Relaxed structures from a DFT study of AlMe3 adsorbed on Si(111), with one OH on each top Si atom

They can include metastable forms and reference structures, such as a clean host or a free molecule. Learned potentials proposed many of the starting structures, and made any amorphous part.

A slab (AlC3H27O9Si54), relaxed in r2SCAN+rVV10 with the first 27 atoms held:
94
Lattice="11.531 0 0 -5.7655 9.9862 0 0 0 32" pbc="T T F"
H 1.922 1.11 5
H 5.765 1.11 5
H 9.609 1.11 5
H 0 4.439 5
H 3.844 4.439 5
H 7.687 4.439 5
H -1.922 7.768 5
H 1.922 7.768 5
H 5.765 7.768 5
Si 1.922 1.11 6.495
Si 5.766 1.11 6.495
Si 9.609 1.11 6.495
Si 0 4.438 6.495
Si 3.844 4.438 6.495
Si 7.687 4.438 6.495
Si -1.922 7.767 6.495
Si 1.922 7.767 6.495
Si 5.766 7.767 6.495
Si 0 0 7.28
Si 3.844 0 7.28
Si 7.687 0 7.28
Si -1.922 3.329 7.28
Si 1.922 3.329 7.28
Si 5.766 3.329 7.28
Si -3.844 6.657 7.28
Si 0 6.657 7.28
Si 3.844 6.657 7.28
Si 0.015 0.003 9.626
Si 7.667 0.015 9.624
Si 1.918 3.333 9.622
Si 9.606 3.316 9.621
Si 5.779 3.355 9.645
Si 3.848 6.636 9.629
Si 0.013 6.657 9.628
Si 7.669 6.659 9.642
Si -1.918 9.968 9.621
Si 3.851 2.211 10.339
Si 3.835 8.873 10.32
Si 0.002 2.221 10.415
Si 7.689 2.225 10.45
Si -1.922 5.542 10.355
Si 1.927 5.542 10.441
Si -3.837 8.875 10.444
Si 0.001 8.871 10.435
Si 5.758 5.565 10.517
Si 3.802 8.864 12.632
Si 3.856 2.182 12.654
Si -1.914 5.52 12.677
Si 0.015 2.208 12.77
Si 7.679 2.224 12.824
Si 1.933 5.517 12.809
Si -3.824 8.871 12.818
Si -0.001 8.859 12.8
Si 5.746 5.562 12.937
Si 1.959 1.123 13.541
Si 5.739 1.099 13.546
Si 9.623 1.057 13.479
Si -0.021 4.426 13.54
Si -1.909 7.686 13.539
Si 1.939 7.747 13.541
Si 5.71 7.867 13.544
Si 3.826 4.323 13.574
Si 7.734 4.454 13.586
O 9.732 0.654 15.116
O 5.646 1.054 15.205
O 2.032 1.151 15.2
O 3.75 3.861 15.177
O -0.098 4.354 15.199
O 7.882 4.408 15.242
O -1.879 7.327 15.166
O 2.033 7.681 15.199
O 5.508 8.306 15.204
H 4.998 9.153 15.266
H 5.32 1.86 15.622
H 2.35 1.986 15.568
H -0.176 5.203 15.65
H 8.3 5.182 15.639
H 2.091 8.52 15.67
H 9.849 1.355 15.767
H -2.143 7.991 15.817
H 3.99 4.523 15.854
H 5.607 5.368 16.321
H 3.985 6.104 16.634
H -3.449 8.889 16.937
C 5.011 5.98 17.008
Al 5.754 7.809 17.088
H -3.235 7.151 17.321
C -3.857 8.034 17.494
H 3.582 9.217 17.551
H 10.792 0.213 17.806
C 4.613 9.19 17.917
H 4.965 5.452 17.964
H -3.733 8.289 18.552
H 4.546 9.015 18.997

A slab (AlC3H27O9Si54), relaxed in r2SCAN+rVV10 with the first 27 atoms held:
94
Lattice="11.531 0 0 -5.7655 9.9862 0 0 0 32" pbc="T T F"
H 1.922 1.11 5
H 5.765 1.11 5
H 9.609 1.11 5
H 0 4.439 5
H 3.844 4.439 5
H 7.687 4.439 5
H -1.922 7.768 5
H 1.922 7.768 5
H 5.765 7.768 5
Si 1.922 1.11 6.495
Si 5.766 1.11 6.495
Si 9.609 1.11 6.495
Si 0 4.438 6.495
Si 3.844 4.438 6.495
Si 7.687 4.438 6.495
Si -1.922 7.767 6.495
Si 1.922 7.767 6.495
Si 5.766 7.767 6.495
Si 0 0 7.28
Si 3.844 0 7.28
Si 7.687 0 7.28
Si -1.922 3.329 7.28
Si 1.922 3.329 7.28
Si 5.766 3.329 7.28
Si -3.844 6.657 7.28
Si 0 6.657 7.28
Si 3.844 6.657 7.28
Si 3.857 0.026 9.645
Si 11.527 0.005 9.622
Si -1.909 3.329 9.628
Si 1.925 3.308 9.629
Si 5.746 3.33 9.642
Si 7.691 6.64 9.621
Si -0.019 6.673 9.624
Si 3.859 6.661 9.626
Si 1.918 9.973 9.621
Si 1.913 5.544 10.321
Si -3.837 8.869 10.34
Si 0.005 2.214 10.441
Si 7.687 2.213 10.354
Si -1.921 5.543 10.434
Si 5.773 5.546 10.444
Si 3.845 8.879 10.415
Si 3.836 2.237 10.517
Si 0.001 8.883 10.45
Si 1.88 5.535 12.633
Si 7.694 2.191 12.676
Si -3.832 8.839 12.655
Si 0.009 2.189 12.809
Si -1.922 5.531 12.798
Si 5.786 5.541 12.817
Si -0.009 8.882 12.825
Si 3.858 8.865 12.771
Si 3.823 2.233 12.937
Si 9.586 1.097 13.54
Si 0.016 4.419 13.541
Si 7.702 4.357 13.538
Si 3.789 4.538 13.544
Si 1.935 7.715 13.479
Si -1.95 7.756 13.547
Si 5.802 7.779 13.542
Si 1.902 0.994 13.574
Si 5.81 1.127 13.586
O 2.043 7.313 15.116
O 1.826 0.533 15.177
O 9.508 1.026 15.2
O 5.955 1.086 15.242
O 7.736 3.997 15.164
O 0.109 4.356 15.199
O 3.59 4.978 15.205
O -2.044 7.71 15.205
O 5.873 7.803 15.201
H 3.083 5.826 15.267
H 6.377 1.859 15.636
H 9.423 1.876 15.648
H -2.372 8.515 15.622
H 6.186 8.639 15.573
H 0.17 5.197 15.667
H 7.477 4.66 15.817
H 2.167 8.014 15.767
H 2.052 1.198 15.854
H 3.658 2.035 16.348
H 2.04 2.799 16.613
C 3.054 2.664 17.013
H 6.173 5.53 16.97
Al 3.831 4.479 17.09
H 6.366 3.78 17.298
C 5.754 4.663 17.499
H 1.685 5.928 17.564
H 3.152 6.889 17.779
C 2.722 5.889 17.915
H 2.976 2.148 17.974
H 5.88 4.883 18.565
H 2.67 5.734 18.998

A slab (AlC3H27O9Si54), relaxed in r2SCAN+rVV10 with the first 27 atoms held:
94
Lattice="11.531 0 0 -5.7655 9.9862 0 0 0 32" pbc="T T F"
H 1.922 1.11 5
H 5.765 1.11 5
H 9.609 1.11 5
H 0 4.439 5
H 3.844 4.439 5
H 7.687 4.439 5
H -1.922 7.768 5
H 1.922 7.768 5
H 5.765 7.768 5
Si 1.922 1.11 6.495
Si 5.766 1.11 6.495
Si 9.609 1.11 6.495
Si 0 4.438 6.495
Si 3.844 4.438 6.495
Si 7.687 4.438 6.495
Si -1.922 7.767 6.495
Si 1.922 7.767 6.495
Si 5.766 7.767 6.495
Si 0 0 7.28
Si 3.844 0 7.28
Si 7.687 0 7.28
Si -1.922 3.329 7.28
Si 1.922 3.329 7.28
Si 5.766 3.329 7.28
Si -3.844 6.657 7.28
Si 0 6.657 7.28
Si 3.844 6.657 7.28
Si 0 0.005 9.632
Si 3.83 0.018 9.643
Si 7.687 0.005 9.626
Si 1.935 3.328 9.649
Si 5.762 3.305 9.63
Si 9.613 3.317 9.63
Si 0.011 6.649 9.617
Si -3.837 6.669 9.607
Si 3.832 6.663 9.625
Si 5.772 5.541 10.326
Si 0.011 2.22 10.434
Si 7.689 2.217 10.438
Si -1.921 5.547 10.362
Si 1.925 5.546 10.447
Si -3.852 8.873 10.428
Si -0.009 8.872 10.365
Si 3.842 8.882 10.414
Si 3.848 2.229 10.506
Si 5.802 5.52 12.641
Si -1.923 5.534 12.691
Si -0.021 8.841 12.692
Si 0.018 2.203 12.795
Si 7.694 2.195 12.803
Si 1.918 5.54 12.821
Si -3.86 8.846 12.789
Si 3.824 8.868 12.767
Si 3.863 2.204 12.918
Si -0.038 4.429 13.536
Si 7.705 4.435 13.506
Si 3.904 4.491 13.539
Si -1.923 7.724 13.513
Si 5.727 7.695 13.492
Si 1.888 7.775 13.548
Si 5.803 1.014 13.576
Si 1.915 1.055 13.612
Si 9.629 1.089 13.569
O 5.599 7.324 15.132
O 5.894 0.63 15.192
O 1.88 0.79 15.248
O 9.642 0.959 15.227
O -0.204 4.359 15.188
O 7.713 4.435 15.167
O 4.15 4.827 15.215
O -1.887 7.548 15.173
O 1.821 7.776 15.208
H 4.586 5.705 15.318
H 7.835 5.289 15.597
H 1.542 8.615 15.596
H 9.741 1.782 15.72
H -0.254 5.201 15.653
H 5.379 8.034 15.746
H -1.858 8.368 15.678
H 5.927 1.344 15.849
H 1.836 1.551 15.846
H 1.679 3.336 16.209
H 6.258 3.001 16.558
Al 3.994 4.186 17.076
C 2.207 3.34 17.169
C 5.485 2.901 17.33
H 5.126 1.866 17.39
H 3.566 6.711 17.529
H 2.276 2.315 17.555
H 1.527 3.869 17.844
H 5.271 6.332 17.798
C 4.251 5.951 17.92
H 6.005 3.087 18.276
H 4.075 5.901 19

A slab (AlC3H27O9Si54), relaxed in r2SCAN+rVV10 with the first 27 atoms held:
94
Lattice="11.531 0 0 -5.7655 9.9862 0 0 0 32" pbc="T T F"
H 1.922 1.11 5
H 5.765 1.11 5
H 9.609 1.11 5
H 0 4.439 5
H 3.844 4.439 5
H 7.687 4.439 5
H -1.922 7.768 5
H 1.922 7.768 5
H 5.765 7.768 5
Si 1.922 1.11 6.495
Si 5.766 1.11 6.495
Si 9.609 1.11 6.495
Si 0 4.438 6.495
Si 3.844 4.438 6.495
Si 7.687 4.438 6.495
Si -1.922 7.767 6.495
Si 1.922 7.767 6.495
Si 5.766 7.767 6.495
Si 0 0 7.28
Si 3.844 0 7.28
Si 7.687 0 7.28
Si -1.922 3.329 7.28
Si 1.922 3.329 7.28
Si 5.766 3.329 7.28
Si -3.844 6.657 7.28
Si 0 6.657 7.28
Si 3.844 6.657 7.28
Si 0.012 0.005 9.625
Si 7.682 0.012 9.607
Si -1.921 3.334 9.633
Si 1.923 3.334 9.626
Si 5.78 3.347 9.643
Si -0.003 6.646 9.63
Si 3.848 6.634 9.629
Si 7.675 6.657 9.649
Si -1.931 9.978 9.617
Si 3.84 8.87 10.326
Si 0.003 2.224 10.414
Si 3.854 2.215 10.365
Si 7.698 2.216 10.429
Si -1.931 5.55 10.435
Si 1.922 5.547 10.437
Si -3.845 8.875 10.446
Si 0.002 8.876 10.363
Si 5.763 5.558 10.505
Si 3.809 8.849 12.641
Si 3.867 2.184 12.692
Si 0.003 8.863 12.692
Si 0.022 2.21 12.767
Si 7.707 2.189 12.791
Si -1.937 5.531 12.796
Si 1.917 5.524 12.802
Si -3.838 8.868 12.818
Si 5.748 5.533 12.916
Si 9.652 1.038 13.493
Si 1.959 1.117 13.547
Si 5.769 1.067 13.513
Si -1.882 7.757 13.536
Si 1.908 7.763 13.506
Si 5.708 7.819 13.536
Si 3.809 4.344 13.576
Si -0.016 4.417 13.569
Si 7.697 4.385 13.614
O 9.78 0.666 15.133
O 5.731 0.893 15.174
O 2.026 1.117 15.208
O 3.716 3.96 15.192
O 7.726 4.123 15.25
O -0.029 4.287 15.227
O -1.719 7.69 15.188
O 1.905 7.76 15.168
O 5.467 8.154 15.214
H 5.033 9.033 15.318
H 2.311 1.955 15.596
H 1.805 8.615 15.6
H 10.006 1.375 15.746
H 5.708 1.714 15.678
H -0.121 5.11 15.72
H -1.66 8.533 15.652
H 3.686 4.674 15.849
H 7.774 4.885 15.847
H -3.579 6.67 16.225
H 3.36 6.334 16.559
Al 5.626 7.515 17.076
C 7.413 6.67 17.179
C 4.135 6.231 17.328
H 4.495 5.197 17.384
H 0.3 0.052 17.512
H 7.345 5.645 17.562
H 4.36 9.67 17.799
H -3.447 7.201 17.862
C 5.38 9.284 17.915
H 3.618 6.413 18.277
H 5.566 9.241 18.993
